Relaxed surfaces of K3TaTe4 (Pnma)

Miller indices refer to the conventional cell with roughly a = 10.2 Å, b = 11.8 Å, c = 10.2 Å. A slab's termination, or an adsorbate's site, needn't be the most stable one. Unless it was free, the lattice is the bulk crystal's, which may come from another functional.

A (111) slab (24 K, 8 Ta and 32 Te atoms), relaxed in r2SCAN+rVV10 with the first 24 atoms held:
64
Lattice="14.4724 0 0 -7.2525 13.8277 0 0 0 27.52" pbc="T T F"
Te 8.112 0.956 11.621
Te -2.8 12.104 11.873
Te 3.053 5.128 11.974
Te 6.426 7.647 11.985
K 8.86 4.888 12.364
K 12.761 0.673 12.535
K 4.75 2.026 12.459
Te -1.565 7.251 12.63
K 9.788 8.878 12.561
Te 7.549 11.579 12.727
Te 3.239 11.476 12.895
K 0.207 4.145 13.574
K -0.142 10.83 13.946
Te 11.299 3.5 14.625
Te 6.989 3.396 14.793
Te 1.63 7.725 14.891
K 9.029 0.475 14.985
K 4.75 6.098 14.959
K -4.685 12.949 15.061
K 5.678 10.088 15.156
Te 8.112 7.329 15.535
Te -2.988 9.848 15.546
Te 2.865 2.872 15.647
Te 13.678 0.192 15.899
K -0.228 0.781 8.312
Te -0.394 7.193 8.522
Te 4.001 7.351 8.549
Te -5.572 11.695 8.64
K 1.744 4.569 8.931
K 9.746 2.963 9.09
K -2.677 9.721 9.12
K 5.712 0.241 9.211
Te 4.023 13.458 9.156
Te 6.321 3.892 9.636
Te 10.042 6.615 9.565
Te 0.513 11.148 9.577
K 5.639 10.293 9.901
Ta -1.97 6.132 10.285
Te -1.529 3.535 10.353
Ta 5.026 6.01 10.507
Ta 2.176 12.68 10.827
Te 1.69 1.396 11.077
Ta -5.224 12.631 11.061
K 1.722 8.3 11.27
K -1.657 6.676 16.25
Te -1.625 13.58 16.443
Ta 5.289 2.344 16.459
Ta 12.361 2.295 16.694
Ta 9.512 8.966 17.013
Ta 2.035 8.844 17.235
Te 1.594 11.441 17.167
K 8.899 4.682 17.619
Te -0.448 3.828 17.943
Te 8.217 11.084 17.884
Te 4.496 8.361 17.955
K 1.605 0.907 18.309
Te 10.515 1.518 18.364
K 2.742 5.255 18.401
K 4.792 12.012 18.43
K -1.679 10.407 18.589
Te 5.637 3.28 18.88
Te -3.936 7.624 18.971
Te 0.459 7.783 18.999
K 7.546 0.367 19.208

A (011) slab (24 K, 8 Ta and 32 Te atoms), relaxed in r2SCAN+rVV10:
64
Lattice="10.245 0 0 0 15.5992 0 0 0 30.7699" pbc="T T F"
Te 3.432 6.634 7.816
Te 1.69 14.433 7.816
K 9.077 0.641 8.986
K 6.291 8.441 8.986
Te 5.367 0.675 9.098
Te 10 8.475 9.098
K 9.86 4.845 9.754
Ta 2.192 7.783 9.767
K 5.508 12.644 9.754
Ta 2.931 15.583 9.767
K 4.378 4.023 10.122
K 0.744 11.823 10.122
Te 1.594 2.05 10.658
Te 3.528 9.85 10.658
Te 7 6.098 11.226
Te 8.368 13.897 11.226
Te 2.048 6.091 11.757
Te 3.074 13.891 11.757
Te 8.523 2.391 12.53
Te 6.845 10.19 12.53
K 5.667 0.396 12.737
K 9.701 8.196 12.737
Ta 7.211 4.497 13.273
Ta 8.157 12.296 13.273
K 4.658 7.59 13.497
K 0.464 15.39 13.497
Te 4.826 3.823 14.08
Te 0.297 11.623 14.08
K 1.231 3.814 14.187
K 3.892 11.614 14.187
Te 8.457 5.759 15.179
Te 6.911 13.559 15.179
Te 1.788 7.546 15.59
Te 3.334 15.346 15.59
K 6.353 1.692 16.583
K 9.014 9.491 16.583
Te 9.948 1.683 16.69
Te 5.42 9.482 16.69
K 5.587 5.715 17.273
K 9.781 13.515 17.273
Ta 2.089 1.009 17.496
Ta 3.034 8.809 17.496
K 0.544 5.109 18.032
K 4.578 12.909 18.032
Te 3.4 3.115 18.24
Te 1.722 10.915 18.24
Te 8.197 7.214 19.013
Te 7.171 15.014 19.013
Te 3.245 7.208 19.543
Te 1.877 15.007 19.543
Te 6.717 3.455 20.112
Te 8.651 11.255 20.112
K 9.501 1.482 20.648
K 5.867 9.282 20.648
K 4.737 0.661 21.016
Ta 8.053 5.522 21.002
K 0.386 8.46 21.016
Ta 7.314 13.322 21.002
Te 0.245 4.83 21.672
Te 4.878 12.63 21.672
K 3.954 4.864 21.784
K 1.168 12.664 21.784
Te 6.813 6.671 22.953
Te 8.555 14.471 22.953

A (110) slab (24 K, 8 Ta and 32 Te atoms), relaxed in r2SCAN+rVV10 with the first 28 atoms held:
64
Lattice="10.222 0 0 0 15.6142 0 0 0 31.4381" pbc="T T F"
K 4.108 8.678 12.794
K 8.129 5.698 13.008
Te 0.534 11.714 13.006
Te 7.448 9.131 13.314
Ta 10.035 9.256 13.458
K 7.205 12.665 13.739
K 3.018 14.224 13.834
Ta 0.187 2.019 14.114
Te 2.774 2.144 14.258
K 2.093 5.576 14.565
Te 9.688 15.174 14.566
K 6.114 2.596 14.778
Te 4.263 11.041 15.511
Te 5.645 6.169 15.608
Te 0.534 8.466 15.83
Te 9.374 3.595 15.927
K 1.003 12.039 16.66
K 7.205 9.059 16.873
Te 4.577 15.075 16.872
Te 7.885 12.492 17.18
Ta 5.298 12.617 17.324
K 8.129 0.412 17.604
K 2.093 1.971 17.7
Ta 4.924 5.38 17.98
Te 2.337 5.505 18.124
Te 5.645 2.921 18.432
K 3.018 8.937 18.43
K 9.219 5.957 18.644
Te 4.138 3.934 8.011
Te 6.653 14.604 8.335
K 1.188 5.542 9.059
Te 4.096 8.047 9.117
Te 7.804 5.8 9.223
K 6.919 2.313 9.527
Ta 5.204 5.736 9.555
K 7.428 9.198 9.793
Te 2.543 14.512 9.885
K 2.199 10.945 9.982
Ta 5.101 14.151 10.344
K 3.05 2.161 10.852
K 9.316 14.809 10.994
Te 5.354 11.663 11.089
Te 9.757 2.775 11.679
Te 0.825 7.679 11.66
Te 4.725 5.02 12.033
Te 5.906 0.11 12.289
Te 0.795 14.525 19.149
Te 9.836 9.615 19.406
Te 5.936 6.957 19.778
Te 4.646 11.861 19.759
Te 0.243 2.973 20.349
K 4.205 15.441 20.444
K 8.161 12.475 20.586
Ta 10.212 0.484 21.094
K 7.31 3.69 21.456
Te 7.654 0.124 21.553
K 2.317 5.437 21.645
Ta 0.093 8.9 21.883
K 1.808 12.323 21.911
Te 2.693 8.835 22.216
Te 9.207 6.589 22.321
K 6.299 9.093 22.379
Te 1.542 0.031 23.103
Te 9.249 10.701 23.428

A (210) slab (36 K, 12 Ta and 48 Te atoms), relaxed in r2SCAN+rVV10 with the first 40 atoms held:
96
Lattice="10.222 0 0 0 25.697 0 0 0 30.5567" pbc="T T F"
Te 5.645 11.489 12.478
Te 9.688 24.338 12.478
K 8.129 5.398 12.65
K 7.205 18.246 12.65
K 2.093 6.856 13.209
K 3.018 19.704 13.209
Te 4.577 0.764 13.381
Te 0.534 13.613 13.381
Te 0.848 3.316 13.851
Te 4.263 16.164 13.851
Te 5.645 7.542 14.194
Te 9.688 20.391 14.194
Ta 4.924 10.023 14.502
Ta 0.187 22.871 14.502
K 8.129 1.016 14.554
K 7.205 13.865 14.554
Te 2.337 10.099 14.677
Te 2.774 22.947 14.677
K 4.108 3.922 15.247
K 1.003 16.771 15.247
K 9.219 10.374 15.309
K 6.114 23.222 15.309
Te 7.448 4.197 15.879
Te 7.885 17.046 15.879
K 2.093 0.431 16.002
K 3.018 13.28 16.002
Ta 10.035 4.273 16.054
Ta 5.298 17.122 16.054
Te 0.534 6.754 16.363
Te 4.577 19.602 16.363
Te 5.959 10.98 16.705
Te 9.374 23.829 16.705
Te 5.645 0.683 17.176
Te 9.688 13.531 17.176
K 7.205 7.44 17.347
K 8.129 20.289 17.347
K 3.018 8.898 17.907
K 2.093 21.747 17.907
Te 0.534 2.807 18.079
Te 4.577 15.655 18.079
Te 8.823 8.905 8.077
Te 6.51 21.754 8.077
K 3.126 4.985 8.593
K 1.985 17.834 8.593
Te 3.967 1.266 9.215
Te 1.144 14.115 9.215
Te 2.669 8.376 9.588
Te 2.442 21.224 9.588
Te 10.094 5.24 9.789
Te 5.239 18.089 9.789
Ta 0.114 7.83 9.872
Ta 4.997 20.678 9.872
K 8.613 11.692 10.198
K 6.72 24.54 10.198
K 6.121 8.281 10.662
K 9.213 21.129 10.662
K 0.927 1.981 10.785
K 4.184 14.83 10.785
Te 7.754 2.105 10.994
Te 7.579 14.954 10.994
Ta 5.196 2.243 11.314
Ta 10.137 15.091 11.314
K 2.157 11.228 11.406
K 2.954 24.077 11.406
Te 4.566 4.748 11.711
Te 0.545 17.597 11.711
Te 9.474 8.75 12.188
Te 5.859 21.598 12.188
Te 4.363 5.546 18.369
Te 0.748 18.394 18.369
Te 9.677 9.548 18.846
Te 5.656 22.396 18.846
K 7.268 3.068 19.15
Ta 0.085 12.053 19.243
K 8.065 15.916 19.15
Ta 5.026 24.902 19.243
Te 2.643 12.191 19.562
Te 2.468 25.039 19.562
K 6.038 12.315 19.771
K 9.295 25.163 19.771
K 1.01 6.015 19.894
K 4.101 18.864 19.894
K 3.502 2.604 20.358
K 1.609 15.453 20.358
Ta 5.225 6.466 20.685
Ta 10.108 19.314 20.685
Te 4.983 9.056 20.768
Te 0.128 21.904 20.768
Te 7.78 5.92 20.969
Te 7.553 18.769 20.969
Te 6.255 0.181 21.342
Te 9.078 13.03 21.342
K 8.237 9.311 21.964
K 7.096 22.159 21.964
Te 3.712 5.391 22.479
Te 1.399 18.239 22.479

A (001) slab (12 K, 4 Ta and 16 Te atoms), relaxed in r2SCAN+rVV10:
32
Lattice="10.245 0 0 0 11.7832 0 0 0 26.2199" pbc="T T F"
Te 6.829 2.946 7.702
K 4.864 0.322 8.77
K 4.864 5.569 8.77
K 9.181 8.837 9.651
Te 5.507 8.837 9.801
Te 1.788 6.67 9.965
Te 1.788 11.005 9.965
Ta 7.102 2.946 10.283
Ta 3.049 8.837 10.701
Te 8.374 0.779 10.973
Te 8.374 5.113 10.973
K 1.041 2.946 11.251
Te 4.727 2.946 11.452
K 5.652 6.396 12.802
K 5.652 11.279 12.802
Te 8.277 8.837 12.929
Te 3.154 8.837 13.291
K 0.529 6.396 13.418
K 0.529 11.279 13.418
Te 9.85 2.946 14.768
K 6.164 2.946 14.969
Te 3.252 0.779 15.247
Te 3.252 5.113 15.247
Ta 8.171 8.837 15.519
Ta 1.979 2.946 15.937
Te 6.911 6.67 16.255
Te 6.911 11.005 16.255
Te 0.384 8.837 16.419
K 4.058 8.837 16.569
K 9.986 0.322 17.45
K 9.986 5.569 17.45
Te 1.706 2.946 18.518

A (010) slab (12 K, 4 Ta and 16 Te atoms), relaxed in r2SCAN+rVV10:
32
Lattice="10.245 0 0 0 10.222 0 0 0 26.2293" pbc="T T F"
Te 3.195 5.493 7.859
Te 8.318 9.84 7.859
K 4.438 2.096 7.994
K 9.561 3.016 7.994
K 6.225 6.348 9.799
K 1.102 8.986 9.799
Ta 7.188 0.301 10.097
Ta 2.065 4.81 10.097
Te 1.814 2.195 10.203
Te 6.936 2.916 10.203
Te 9.904 5.828 10.279
Te 4.782 9.506 10.279
Te 3.465 5.625 12.129
Te 8.588 9.708 12.129
K 4.47 2.123 12.631
K 9.593 2.988 12.631
K 0.652 7.234 13.598
K 5.775 8.099 13.598
Te 1.657 0.514 14.101
Te 6.78 4.597 14.101
Te 5.463 0.717 15.951
Te 0.341 4.395 15.951
Te 3.309 7.306 16.026
Te 8.431 8.027 16.026
Ta 8.18 5.412 16.132
Ta 3.057 9.922 16.132
K 9.143 1.236 16.43
K 4.02 3.875 16.43
K 0.684 7.207 18.235
K 5.807 8.127 18.235
Te 1.927 0.382 18.37
Te 7.05 4.729 18.37

A (101) slab (24 K, 8 Ta and 32 Te atoms), relaxed in r2SCAN+rVV10 with the first 32 atoms held:
64
Lattice="11.7832 0 0 0 14.4724 0 0 0 30.3741" pbc="T T F"
Te 2.946 4.387 11.975
Te 8.837 6.924 12.165
Te 8.837 11.234 12.363
K 0.557 12.696 12.664
K 5.335 12.696 12.664
Ta 2.946 1.956 12.939
Ta 2.946 9.457 13.204
K 6.449 4.685 13.438
K 11.226 4.685 13.438
K 8.837 0.142 13.597
Te 0.794 8.046 13.591
Te 5.098 8.046 13.591
Te 0.794 1.565 14.348
Te 5.098 1.565 14.348
Te 2.946 11.419 14.9
K 8.837 8.795 15.016
K 2.946 5.613 15.358
Te 8.837 2.988 15.474
Te 6.685 12.842 16.026
Te 10.989 12.842 16.026
Te 6.685 6.361 16.783
Te 10.989 6.361 16.783
K 2.946 14.265 16.778
K 0.557 9.723 16.937
K 5.335 9.723 16.937
Ta 8.837 4.951 17.171
Ta 8.837 12.451 17.436
K 6.449 1.711 17.71
K 11.226 1.711 17.71
Te 2.946 3.174 18.011
Te 2.946 7.483 18.209
Te 8.837 10.02 18.4
K 8.837 1.47 7.995
Te 8.837 10.416 8.182
Te 6.609 5.585 8.863
Te 11.066 5.585 8.863
Te 6.696 13.754 9.607
Te 10.979 13.754 9.607
K 2.946 6.944 9.86
Ta 8.837 12.298 9.94
K 0.38 2.494 10.208
K 5.512 2.494 10.208
Ta 8.837 5.256 10.196
K 6.556 9.043 10.456
K 11.119 9.043 10.456
Te 2.946 10.384 10.751
Te 2.946 0.265 10.976
Te 8.837 2.859 11.26
Te 2.946 11.549 19.114
Te 8.837 14.143 19.398
Te 8.837 4.023 19.623
K 0.664 5.364 19.918
K 5.227 5.364 19.918
Ta 2.946 9.151 20.178
K 6.272 11.913 20.166
K 11.403 11.913 20.166
Ta 2.946 2.11 20.434
K 8.837 7.463 20.515
Te 0.804 0.653 20.767
Te 5.087 0.653 20.767
Te 0.717 8.822 21.511
Te 5.174 8.822 21.511
Te 2.946 3.992 22.192
K 2.946 12.937 22.379

A (122) slab (36 K, 12 Ta and 48 Te atoms), relaxed in r2SCAN+rVV10 with the first 38 atoms held:
96
Lattice="15.5992 0 0 -6.6985 21.8967 0 0 0 28.6951" pbc="T T F"
Te -0.197 3.668 12.042
Te 7.06 14.832 12.013
K -2.098 8.006 12.363
K 8.705 17.918 12.719
Te 13.502 0.36 13.04
Te -0.453 11.092 13.069
Te 4.973 18.404 13.237
Ta 0.956 5.548 13.423
K 5.096 7.227 13.402
Te 7.347 9.922 13.51
Te -0.996 20.689 13.631
Ta 8.755 4.734 13.73
K -2.928 17.536 13.69
Te 9.433 2.211 13.845
K 9.31 12.879 13.872
Te 3.553 11.675 14.014
K 1.735 1.26 14.078
Te 10.854 6.23 14.091
K 0.905 14.149 14.14
K 5.701 2.188 14.556
Te 11.352 10.107 14.604
K 4.872 15.077 14.617
Te 3.054 4.662 14.682
K 12.896 3.458 14.823
Te -2.826 14.126 14.85
Ta -2.148 11.603 14.965
K 2.836 20.697 15.005
Te 0.904 17.545 15.064
Te -0.74 6.415 15.185
K 1.511 9.11 15.293
Ta 5.651 10.789 15.272
Te -5.065 19.829 15.458
Te 7.06 5.245 15.626
Te 8.704 15.977 15.655
K 6.803 20.315 15.976
K 8.705 8.331 16.332
Te -0.453 1.505 16.682
Te 6.804 12.669 16.653
Te 7.74 14.753 7.89
K 9.446 17.748 8.268
Te 1.668 16.982 8.372
Te -0.136 13.087 8.5
K -1.843 17.597 8.979
Te -0.523 20.755 9.386
K 5.057 16.613 9.642
Te 7.114 19.639 9.726
Ta 0.995 14.983 9.871
Ta 8.826 14.253 10.18
Te 9.531 11.733 10.39
K 0.456 0.5 10.451
K 1.73 10.97 10.538
Te -4.701 15.781 10.654
Te 3.42 21.467 10.664
K 7.369 1.755 10.865
K -2.663 13.05 10.993
Te -4.271 19.627 10.973
K 5.852 11.867 11.05
K 11.735 2.659 11.199
Te 3.115 14.122 11.158
Te 3.812 1.794 11.307
Ta -2.179 21.174 11.335
Te 7.668 5.261 11.412
K 9.424 8.343 11.54
K 1.441 18.687 11.626
Te -0.703 15.87 11.662
Ta 5.558 20.413 11.668
Te 1.635 7.572 11.921
Te 4.971 8.765 16.774
Te 7.31 0.467 17.033
Ta 9.949 17.821 17.027
K -1.533 19.547 17.069
K 12.782 7.994 17.155
Te -1.061 11.076 17.283
Te 2.795 14.543 17.388
Ta 2.088 17.06 17.36
Te 3.492 2.215 17.537
K 10.471 13.678 17.496
K 0.754 4.47 17.645
K 9.27 3.287 17.702
Te 4.18 18.607 17.722
K -0.762 14.582 17.83
Te 11.308 0.556 18.042
Te -3.512 16.767 18.031
K 4.877 5.367 18.157
K 6.151 15.837 18.244
Te 12.675 4.604 18.305
Ta 13.38 2.084 18.515
Ta 5.612 1.354 18.824
Te 8.394 18.594 18.969
K -5.149 21.62 19.053
Te 0.431 17.478 19.309
K 1.752 20.637 19.716
Te 6.743 3.25 20.195
Te -1.76 21.251 20.323
K 6.061 20.485 20.428
Te 14.466 1.584 20.805

A (012) slab (36 K, 12 Ta and 48 Te atoms), relaxed in r2SCAN+rVV10 with the first 56 atoms held:
96
Lattice="10.245 0 0 0 25.6878 0 0 0 32.32" pbc="T T F"
Te 4.847 9.108 12.249
K 1.247 9.046 12.391
K 9.698 19.264 12.441
Te 1.724 13.088 12.469
K 0.547 5.031 12.846
Te 8.521 11.207 12.818
K 8.998 15.249 12.896
Te 5.398 15.187 13.038
K 4.575 18.896 13.289
Te 6.846 25.507 13.449
Ta 8.118 2.08 13.644
Te 7.059 21.359 13.615
Ta 2.996 14.775 13.987
Te 1.936 21.185 14.016
Te 1.724 17.037 14.182
K 9.698 23.647 14.342
Te 0.275 1.669 14.593
K 3.876 1.607 14.735
Te 3.399 5.649 14.813
K 5.67 11.825 14.786
Te 6.846 3.768 15.162
K 6.369 7.81 15.24
K 4.575 23.28 15.19
Te 9.97 7.748 15.382
K 0.547 11.458 15.633
Te 8.521 18.068 15.794
Te 8.309 13.92 15.959
Ta 7.249 20.329 15.988
Ta 2.127 7.337 16.332
Te 3.186 13.746 16.361
Te 3.399 9.598 16.526
K 5.67 16.208 16.687
Te 4.847 19.918 16.938
K 9.698 4.386 17.13
K 1.247 19.856 17.08
Te 1.724 23.898 17.158
K 0.547 15.841 17.534
Te 8.521 22.017 17.507
K 8.998 0.371 17.585
Te 5.398 0.309 17.727
K 4.575 4.019 17.978
Te 6.846 10.629 18.138
Te 7.059 6.481 18.304
Ta 8.118 12.891 18.333
Te 1.936 6.307 18.705
Ta 2.996 25.586 18.676
Te 1.724 2.159 18.871
K 9.698 8.77 19.031
Te 0.275 12.479 19.282
K 3.876 12.417 19.424
Te 3.399 16.459 19.502
K 5.67 22.635 19.474
K 4.575 8.402 19.879
Te 6.846 14.578 19.851
K 6.369 18.62 19.929
Te 9.97 18.558 20.071
Te 1.503 2.719 7.839
Te 5.424 4.37 8.46
K 9.202 5.056 8.516
K 4.972 7.809 8.743
Te 7.037 10.608 8.895
Ta 2.983 4.163 9.389
Te 1.951 6.533 9.802
K 5.592 1.229 10.248
Te 3.462 20.495 10.179
K 0.698 0.616 10.719
Te 9.967 22.636 10.728
K 6.238 22.668 10.661
K 4.775 12.507 10.795
Te 8.367 3.042 11.232
Te 8.477 7.279 11.179
Ta 7.244 9.566 11.262
Ta 2.143 22.195 11.62
Te 3.107 2.972 11.715
Te 3.446 24.461 11.852
K 5.672 5.361 12.041
K 0.549 22.305 20.279
Te 8.568 3.205 20.468
Te 8.23 24.694 20.605
Ta 7.266 5.471 20.7
Ta 2.122 18.1 21.058
Te 3.354 20.387 21.141
Te 3.245 24.624 21.088
K 9.897 15.16 21.525
K 5.821 1.362 21.601
Te 4.844 5.03 21.592
K 1.115 4.998 21.659
K 0.469 0.749 22.072
Te 8.585 7.171 22.141
Te 7.074 21.133 22.518
Ta 8.106 23.504 22.931
Te 1.915 17.058 23.425
K 10.094 19.857 23.577
K 4.079 22.61 23.804
Te 0.302 23.296 23.86
Te 6.625 24.947 24.481

A (320) slab (48 K, 16 Ta and 64 Te atoms), relaxed in r2SCAN+rVV10 with the first 74 atoms held:
128
Lattice="10.222 0 0 0 40.8588 0 0 0 30.9859" pbc="T T F"
Te 9.688 0.218 12.212
K 6.114 24.962 12.198
Ta 10.035 31.751 12.162
Te 0.534 34.251 12.184
K 7.205 15.58 12.524
K 2.093 27.929 12.553
Te 4.577 2.432 12.865
Te 5.645 9.258 12.893
Ta 4.924 11.758 12.914
K 1.003 18.547 12.878
Te 0.848 5.02 13.039
Te 2.337 11.853 13.079
K 7.205 35.046 13.083
Te 7.885 18.892 13.475
Te 9.374 25.725 13.515
K 3.018 36.558 13.471
Ta 5.298 18.988 13.64
K 9.219 12.199 13.676
Te 4.577 21.488 13.661
Te 5.645 28.314 13.689
K 8.129 2.817 14.001
K 3.018 15.165 14.03
Te 0.534 30.527 14.342
K 4.108 5.783 14.356
Te 9.688 37.353 14.37
Ta 0.187 39.853 14.392
Te 4.263 33.115 14.516
K 8.129 22.282 14.56
Te 2.774 39.949 14.557
K 2.093 23.795 14.949
Te 7.448 6.129 14.952
Te 5.959 12.962 14.992
Ta 10.035 6.225 15.117
Te 0.534 8.724 15.138
Te 9.688 15.55 15.166
K 6.114 40.294 15.153
K 2.093 2.402 15.507
K 7.205 30.912 15.479
Te 4.577 17.764 15.819
Te 5.645 24.59 15.848
K 1.003 33.879 15.833
Ta 4.924 27.09 15.869
K 7.205 9.519 16.037
Te 0.848 20.352 15.993
Te 2.337 27.185 16.034
K 3.018 11.032 16.426
Te 7.885 34.224 16.429
Te 9.374 0.199 16.47
Te 5.645 2.787 16.644
K 9.219 27.531 16.63
Ta 5.298 34.32 16.594
Te 4.577 36.82 16.616
K 8.129 18.149 16.956
K 3.018 30.498 16.984
Te 0.534 5.001 17.297
Te 9.688 11.827 17.325
Ta 0.187 14.326 17.346
K 4.108 21.115 17.31
Te 4.263 7.589 17.471
Te 2.774 14.422 17.511
K 8.129 37.615 17.515
Te 7.448 21.461 17.907
Te 5.959 28.294 17.947
K 2.093 39.127 17.903
K 6.114 14.768 18.107
Ta 10.035 21.557 18.071
Te 0.534 24.056 18.093
Te 9.688 30.883 18.121
K 7.205 5.386 18.433
K 2.093 17.734 18.462
Ta 4.924 1.563 18.823
K 1.003 8.352 18.788
Te 4.577 33.096 18.774
Te 5.645 39.922 18.802
Te 6.544 37.917 8.143
Te 4.109 2.034 8.717
K 1.963 34.162 9.06
Te 8.845 25.149 9.46
Te 2.454 37.617 9.677
K 6.862 0.09 9.909
Ta 5.004 37.095 10.044
K 1.182 3.372 10.105
Te 1.001 30.537 10.153
Te 7.794 3.543 10.308
Te 5.208 34.511 10.276
Te 4.152 5.905 10.542
K 3.154 21.472 10.543
Ta 5.18 3.517 10.566
Te 5.853 12.914 10.814
K 9.242 37.647 10.786
Te 2.667 24.913 11.109
K 8.508 28.279 11.127
K 3.017 40.614 11.211
Ta 0.104 24.406 11.437
K 7.533 6.749 11.487
Te 4.18 17.742 11.624
K 4.037 31.468 11.647
Te 10.142 21.826 11.77
Te 7.472 31.573 11.906
K 2.326 8.472 12.09
Te 5.869 38.286 12.235
Te 0.758 35.887 18.751
K 7.437 24.842 18.896
Te 2.361 1.741 19.08
Te 5.031 11.488 19.216
K 9.148 1.846 19.339
Te 9.291 15.573 19.362
Ta 5.215 8.909 19.549
K 2.422 26.565 19.499
K 8.128 33.559 19.775
K 3.397 5.036 19.858
Te 7.778 8.401 19.877
Te 0.742 20.4 20.172
K 4.131 36.526 20.2
K 8.265 11.842 20.443
Te 9.263 27.409 20.444
Ta 0.069 29.797 20.42
Te 2.683 29.772 20.678
Te 0.097 39.662 20.71
Te 6.112 2.777 20.833
K 6.293 29.943 20.881
Ta 10.115 37.078 20.942
K 1.751 33.224 21.077
Te 7.565 36.556 21.309
Te 3.734 8.165 21.526
K 7.074 40.011 21.926
Te 9.22 31.28 22.269
Te 1.433 36.256 22.843

A (212) slab (36 K, 12 Ta and 48 Te atoms), relaxed in r2SCAN+rVV10 with the first 60 atoms held:
96
Lattice="14.4724 0 0 -7.2525 24.6523 0 0 0 30.7064" pbc="T T F"
Ta 9.176 2.896 12.339
Te 0.794 5.145 12.331
K -5.541 18.909 12.413
Te 2.768 21.395 12.371
Ta 2.204 2.974 12.592
K 1.542 9.138 12.596
K 5.444 0.532 12.778
Te 5.59 11.492 12.93
Te 10.208 9.272 13.033
Te 8.785 5.367 13.055
Te 6.891 21.689 13.329
K 2.47 13.05 13.403
Te -3.271 21.748 13.519
Te 0.794 1.03 13.595
Te -0.892 11.714 13.653
Te -4.079 15.649 13.729
K 4.652 24.346 13.844
Te 0.231 15.707 13.918
Te 4.167 3.472 14.215
Te 5.59 7.377 14.193
Te 8.785 1.253 14.318
K 8.931 12.212 14.47
K 12.833 3.606 14.652
Ta -2.302 9.77 14.655
K 0.109 22.109 14.697
K -1.809 18.487 14.834
Te -0.892 7.599 14.916
Ta 5.199 9.848 14.909
Te 4.355 16.001 14.876
K 4.652 19.779 15.247
K 2.47 6.353 15.46
Te 2.768 10.131 15.83
Ta 1.924 16.284 15.798
Te 8.014 18.533 15.79
K 8.931 7.645 15.872
K 7.013 4.023 16.009
Ta 9.424 16.362 16.051
K -5.71 22.526 16.055
K -1.809 13.92 16.237
Te 5.59 0.228 16.388
Te 1.533 18.755 16.513
Te 2.956 22.66 16.492
Te 6.891 10.425 16.788
K 2.47 1.786 16.862
Te 11.201 10.483 16.977
Te 13.581 0.45 17.112
Te 8.014 14.419 17.053
Te 10.394 4.385 17.188
K 4.652 13.082 17.303
Te 0.231 4.443 17.377
Te -3.086 16.86 17.673
Te -1.663 20.765 17.652
Te 1.533 14.641 17.777
K 8.931 0.948 17.928
K 5.58 16.994 18.111
Ta 4.918 23.159 18.114
Te 4.355 4.737 18.335
K -1.809 7.223 18.293
Te 6.328 20.988 18.375
Ta -2.054 23.236 18.367
K 7.289 20.048 8.194
K 1.398 20.484 9.335
Te 5.485 22.697 9.404
Te -4.192 20.58 9.522
Te 3.222 2.201 10.342
Te -0.768 22.966 10.268
Te 7.574 2.327 10.373
K 2.538 24.392 10.392
Te 5.488 18.578 10.739
K -5.605 23.627 10.937
Ta -2.254 21.05 11.202
K 5.507 4.766 11.442
Ta 5.195 21.086 11.448
Te 11.635 2.595 11.509
Te -0.811 18.895 11.471
K 7.343 8.717 11.636
K 11.934 6.257 11.994
K 2.45 17.912 12.435
K 4.672 8.221 18.271
K -4.812 19.875 18.713
K -0.22 17.416 19.071
Te 7.933 7.237 19.235
Te -4.513 23.538 19.197
Ta 1.928 5.047 19.258
K 1.615 21.366 19.264
Ta 9.376 5.082 19.504
K 12.727 2.505 19.77
Te 1.634 7.555 19.967
K 4.584 1.74 20.315
Te -0.451 23.805 20.333
Te 7.89 3.167 20.439
Te 3.901 23.932 20.365
Te 11.315 5.552 21.184
Te 1.637 3.436 21.303
K 5.724 5.648 21.371
K -0.167 6.085 22.512
